Relaxed structures: P42/mnm IrO2(101) on Fdd2 Ag2O3(010)

3 cells of IrO2(101) on 4 of Ag2O3(010), with [10-1] along [101]; the film is strained by +4.8% and −1.3% in the plane and −1.1% along its normal. The learned potential PET-MAD placed the film on the substrate, for up to three pairs of terminations. DFT then relaxed up to 6 Å on each side of the interface, with the rest of the substrate held and the rest of the film rigid, and the same atoms of each slab alone.

The interface (56 Ag, 30 Ir and 144 O atoms), relaxed in r2SCAN+rVV10:
230
Lattice="1.8104 5.2388 0 -12.6731 5.2388 0 0 0 48" pbc="T T F"
O -4.629 2.629 6.779
O -1.008 2.629 6.779
O -10.06 7.867 6.779
O -6.439 7.867 6.779
Ag -6.013 3.938 7.25
Ag -2.392 3.938 7.25
Ag 1.229 3.938 7.25
Ag -7.824 9.177 7.25
O -11.071 5.263 7.525
O -7.45 5.263 7.525
O -3.829 5.263 7.525
O -0.208 5.263 7.525
Ag -0.824 1.435 8.342
Ag -9.877 6.674 8.342
Ag -6.256 6.674 8.342
Ag -2.635 6.674 8.342
O -6.669 2.783 8.926
O -3.048 2.783 8.926
O 0.573 2.783 8.926
O -8.479 8.021 8.926
O -0.421 0.175 9.935
O -9.473 5.414 9.935
O -5.853 5.414 9.935
O -2.232 5.414 9.935
Ag -7.242 3.993 10.421
Ag -3.621 3.993 10.421
Ag 0 3.993 10.421
Ag -9.052 9.232 10.421
O -4.884 2.618 11.046
O -1.263 2.618 11.046
O -10.315 7.856 11.046
O -6.694 7.856 11.046
Ag -0.022 1.219 11.631
Ag -9.074 6.458 11.631
Ag -5.453 6.458 11.631
Ag -1.832 6.458 11.631
O -11.276 5.058 12.089
O -7.655 5.058 12.089
O -4.035 5.058 12.089
O -0.414 5.058 12.089
O -3.129 2.439 13.188
O 0.492 2.439 13.188
O -8.561 7.678 13.188
O -4.94 7.678 13.188
Ag -8.143 3.855 13.649
Ag -4.522 3.855 13.649
Ag -0.901 3.855 13.649
Ag -9.953 9.094 13.649
O -9.395 5.239 14.251
O -5.774 5.239 14.251
O -2.153 5.239 14.251
O 1.468 5.239 14.251
Ag -2.712 1.383 14.853
Ag -11.764 6.622 14.853
Ag -8.143 6.622 14.853
Ag -4.522 6.622 14.853
O -4.94 2.8 15.314
O -1.319 2.8 15.314
O -10.371 8.039 15.314
O -6.75 8.039 15.314
O -11.276 5.419 16.413
O -7.655 5.419 16.413
O -4.035 5.419 16.413
O -0.414 5.419 16.413
Ag -9.048 4.003 16.874
Ag -5.427 4.003 16.874
Ag -1.806 4.003 16.874
Ag -10.858 9.242 16.874
O -3.058 2.619 17.476
O 0.562 2.619 17.476
O -8.49 7.858 17.476
O -4.869 7.858 17.476
Ag -1.806 1.236 18.078
Ag -10.858 6.475 18.078
Ag -7.238 6.475 18.078
Ag -3.617 6.475 18.078
O -9.466 5.058 18.539
O -5.845 5.058 18.539
O -2.224 5.058 18.539
O 1.397 5.058 18.539
O -4.94 2.439 19.638
O -1.319 2.439 19.638
O -10.371 7.678 19.638
O -6.75 7.678 19.638
Ag -6.332 3.855 20.099
Ag -2.712 3.855 20.099
Ag 0.909 3.855 20.099
Ag -8.143 9.094 20.099
O -11.205 5.239 20.701
O -7.585 5.239 20.701
O -3.964 5.239 20.701
O -0.343 5.239 20.701
Ag -0.901 1.383 21.303
Ag -9.953 6.622 21.303
Ag -6.332 6.622 21.303
Ag -2.712 6.622 21.303
O -6.75 2.8 21.764
O -3.129 2.8 21.764
O 0.492 2.8 21.764
O -8.561 8.039 21.764
O -0.414 0.18 22.863
O -9.466 5.419 22.863
O -5.845 5.419 22.863
O -2.224 5.419 22.863
Ag -7.219 3.991 23.308
Ag 0.031 3.99 23.316
Ag -3.651 4.029 23.403
Ag -9.047 9.27 23.459
O -1.279 2.646 23.878
O -6.713 7.912 23.999
O -4.798 2.594 24.248
O -10.26 7.897 24.377
Ag -0.023 1.264 24.49
Ag -1.594 6.417 24.471
Ag -5.428 6.523 24.53
Ag -8.933 6.388 24.633
O -7.446 5.039 24.966
O -0.278 4.999 25.018
O -4.164 5.099 25.026
O -11.343 5.168 25.055
O -2.834 2.148 26.15
O 0.109 2.277 26.238
O -5.065 7.495 26.339
Ag -4.808 2.439 26.516
Ag -1.317 3.801 26.485
Ag -10.643 8.093 26.493
Ag -7.875 4.02 26.66
O -8.982 5.763 26.804
O -8.715 8.557 26.779
O -2.565 5.247 26.87
Ag -1.558 0.9 27.307
Ag -4.578 5.199 27.379
Ag -10.864 5.323 27.55
Ag -7.698 7.055 27.667
O -6.628 5.484 28.299
O -10.912 10.214 28.331
O -11.085 7.278 28.428
O -4.031 1.745 28.488
O -2.646 3.679 28.469
O -6.439 8.416 28.509
O -0.476 4.81 29.418
O -4.66 6.546 29.38
O -0.954 1.991 29.459
O -5.177 3.79 29.494
O -9.336 5.549 29.518
O -8.936 8.41 29.489
Ir -1.8 3.624 30.063
Ir -5.995 5.403 30.144
Ir 1.165 5.42 30.141
Ir -10.221 7.162 30.118
Ir -3.061 7.212 30.088
Ir -7.268 8.956 30.174
O -2.725 5.327 30.855
O -11.598 5.964 30.916
O -6.952 7.066 30.879
O -11.194 8.808 30.878
O -3.171 2.513 30.954
O -7.367 4.239 30.951
O -1.06 3.2 31.91
O -9.519 6.714 31.946
O -3.875 7.309 31.947
O -5.283 4.948 31.954
O 0.37 5.576 31.974
O -8.062 9.083 31.998
Ir -2.377 1.952 32.697
Ir -6.596 3.69 32.702
Ir 0.634 3.689 32.688
Ir -10.832 5.448 32.699
Ir -3.575 5.437 32.686
Ir -7.808 7.184 32.697
O -3.286 3.573 33.445
O -7.519 5.317 33.446
O -11.756 7.065 33.435
O -1.891 5.958 33.479
O -6.115 7.697 33.482
O -10.346 9.448 33.483
O -1.604 1.394 34.444
O -5.825 3.135 34.445
O -10.059 4.898 34.449
O -0.229 3.789 34.483
O -4.442 5.536 34.484
O -8.671 7.284 34.487
Ir 0.076 1.924 35.233
Ir -4.149 3.671 35.233
Ir -8.373 5.417 35.233
Ir -1.131 5.417 35.234
Ir -5.355 7.163 35.234
Ir -9.58 8.909 35.234
O -3.825 1.813 36.013
O -8.05 3.559 36.013
O -2.495 4.242 36.046
O -12.274 5.305 36.013
O -6.72 5.989 36.046
O -10.944 7.735 36.046
O -0.804 2.029 37.017
O -5.029 3.775 37.017
O -0.371 4.869 36.986
O -9.253 5.521 37.017
O -4.596 6.615 36.986
O -8.82 8.362 36.986
Ir -1.685 3.636 37.791
Ir -5.91 5.383 37.791
Ir 1.295 5.399 37.807
Ir -10.134 7.129 37.791
Ir -2.93 7.146 37.807
Ir -7.154 8.892 37.807
O -2.635 5.258 38.531
O -6.859 7.004 38.531
O -11.084 8.751 38.531
O -3.026 2.412 38.554
O -7.251 4.158 38.554
O -11.475 5.904 38.554
O -0.922 3.035 39.537
O -5.146 4.782 39.537
O -9.37 6.528 39.537
O 0.426 5.465 39.612
O -3.798 7.212 39.612
O -8.023 8.958 39.612
Ir -2.401 1.864 40.319
Ir 0.835 3.486 40.319
Ir -6.626 3.61 40.319
Ir -3.389 5.232 40.319
Ir -10.85 5.356 40.319
Ir -7.614 6.979 40.319
O -3.172 3.488 41.056
O -7.396 5.234 41.056
O -1.827 5.935 41.136
O -11.621 6.98 41.056
O -6.051 7.681 41.136
O -10.275 9.428 41.136

The strained slab of P42/mnm IrO2(101) alone (30 Ir and 60 O atoms), relaxed in r2SCAN+rVV10:
90
Lattice="1.8104 5.2388 0 -12.6731 5.2388 0 0 0 25.6" pbc="T T F"
O -0.99 2.103 7.047
O -5.215 3.849 7.047
O -0.511 4.899 6.963
O -9.439 5.596 7.047
O -4.736 6.646 6.963
O -8.96 8.392 6.964
Ir -1.753 3.739 7.741
Ir -5.978 5.486 7.741
Ir -10.202 7.232 7.742
Ir -0.75 0.363 7.75
Ir -4.974 2.11 7.75
Ir -9.198 3.856 7.751
O -2.761 5.374 8.431
O -6.986 7.121 8.431
O -11.21 8.867 8.431
O -3.225 2.568 8.505
O -7.449 4.314 8.505
O -11.674 6.06 8.505
O -1.122 3.173 9.507
O -5.346 4.92 9.507
O 0.283 5.553 9.543
O -9.57 6.666 9.507
O -3.942 7.299 9.543
O -8.166 9.046 9.544
Ir 0.594 3.685 10.24
Ir -3.63 5.431 10.24
Ir -7.854 7.178 10.24
Ir -2.466 1.961 10.256
Ir -6.69 3.707 10.256
Ir -10.915 5.453 10.257
O -3.35 3.574 11.014
O -7.575 5.32 11.014
O -11.799 7.066 11.014
O -1.964 5.96 11.054
O -6.188 7.706 11.054
O -10.413 9.452 11.054
O -1.669 1.384 12.003
O -5.893 3.13 12.003
O -0.288 3.783 12.045
O -10.117 4.876 12.003
O -4.513 5.529 12.045
O -8.737 7.276 12.045
Ir 0.009 1.92 12.798
Ir -4.215 3.666 12.798
Ir -8.439 5.412 12.798
Ir -1.197 5.412 12.798
Ir -5.422 7.158 12.798
Ir -9.646 8.905 12.798
O -3.892 1.808 13.578
O -8.116 3.554 13.578
O -2.562 4.238 13.611
O -12.34 5.301 13.578
O -6.786 5.984 13.611
O -11.01 7.73 13.611
O -0.871 2.024 14.582
O -5.095 3.77 14.582
O -0.438 4.864 14.551
O -9.319 5.517 14.582
O -4.662 6.611 14.551
O -8.886 8.357 14.551
Ir -1.752 3.632 15.356
Ir -5.976 5.378 15.356
Ir 1.228 5.395 15.372
Ir -10.2 7.125 15.356
Ir -2.996 7.141 15.372
Ir -7.221 8.887 15.372
O -3.092 2.407 16.119
O -7.317 4.154 16.119
O -2.701 5.254 16.096
O -11.541 5.9 16.119
O -6.926 7 16.096
O -11.15 8.746 16.096
O -0.988 3.031 17.102
O -5.212 4.777 17.102
O -9.437 6.524 17.102
O 0.36 5.461 17.177
O -3.865 7.207 17.177
O -8.089 8.954 17.177
Ir -2.468 1.859 17.884
Ir 0.769 3.482 17.884
Ir -6.692 3.605 17.884
Ir -3.456 5.228 17.884
Ir -10.917 5.352 17.884
Ir -7.68 6.974 17.884
O -3.239 3.483 18.621
O -7.463 5.23 18.621
O -11.687 6.976 18.621
O -1.893 5.93 18.701
O -6.117 7.677 18.701
O -10.342 9.423 18.701
